Relaxed surfaces of Ba12I12H5F7 (P222)

Miller indices refer to the conventional cell with roughly a = 19.9 Å, b = 6.6 Å, c = 8.2 Å. A slab's termination, or an adsorbate's site, needn't be the most stable one. Unless it was free, the lattice is the bulk crystal's, which may come from another functional.

A (001) slab (24 Ba, 14 F, 10 H and 24 I atoms), relaxed in r2SCAN:
72
Lattice="6.6567 0 0 0 19.956 0 0 0 29.1989" pbc="T T F"
I 5.008 8.302 7.833
I 1.648 11.654 7.833
I 5.03 1.665 7.858
I 1.621 4.995 7.865
I 5.035 14.96 7.865
I 1.627 18.291 7.858
Ba 1.689 1.664 9.313
Ba 4.962 4.993 9.313
Ba 1.672 8.329 9.317
Ba 4.985 11.627 9.317
Ba 1.695 14.963 9.313
Ba 4.968 18.292 9.313
H 0 0 10.644
F 3.328 0 10.637
F 3.327 3.327 10.637
H 6.656 3.327 10.643
F 3.326 6.667 10.636
H 6.654 6.66 10.642
F 0 9.978 10.636
F 3.328 9.978 10.634
H 0.002 13.296 10.642
F 3.331 13.289 10.636
H 0.001 16.629 10.643
F 3.33 16.629 10.637
Ba 4.97 1.664 11.972
Ba 1.688 4.992 11.969
Ba 4.984 8.327 11.962
Ba 1.673 11.629 11.962
Ba 4.969 14.964 11.969
Ba 1.687 18.292 11.972
I 1.64 1.666 13.346
I 5.018 4.994 13.338
I 1.639 14.962 13.338
I 5.017 18.29 13.346
I 1.653 8.305 13.361
I 5.004 11.651 13.361
I 5.004 8.305 15.838
I 1.653 11.651 15.838
I 5.017 1.666 15.852
I 1.639 4.994 15.861
I 5.018 14.962 15.861
I 1.64 18.29 15.852
Ba 1.687 1.664 17.227
Ba 4.969 4.992 17.23
Ba 1.673 8.327 17.237
Ba 4.984 11.629 17.237
Ba 1.688 14.964 17.23
Ba 4.97 18.292 17.227
H 0 0 18.554
F 3.328 0 18.562
H 0.001 3.327 18.556
F 3.33 3.327 18.562
H 0.002 6.66 18.557
F 3.331 6.667 18.563
F 0 9.978 18.563
F 3.328 9.978 18.565
F 3.326 13.289 18.563
H 6.654 13.296 18.557
F 3.327 16.629 18.562
H 6.656 16.629 18.556
Ba 4.968 1.664 19.886
Ba 1.695 4.993 19.886
Ba 4.985 8.329 19.882
Ba 1.672 11.627 19.882
Ba 4.962 14.963 19.886
Ba 1.689 18.292 19.886
I 1.627 1.665 21.341
I 5.035 4.995 21.334
I 1.621 14.96 21.334
I 5.03 18.291 21.341
I 1.648 8.302 21.366
I 5.008 11.654 21.366
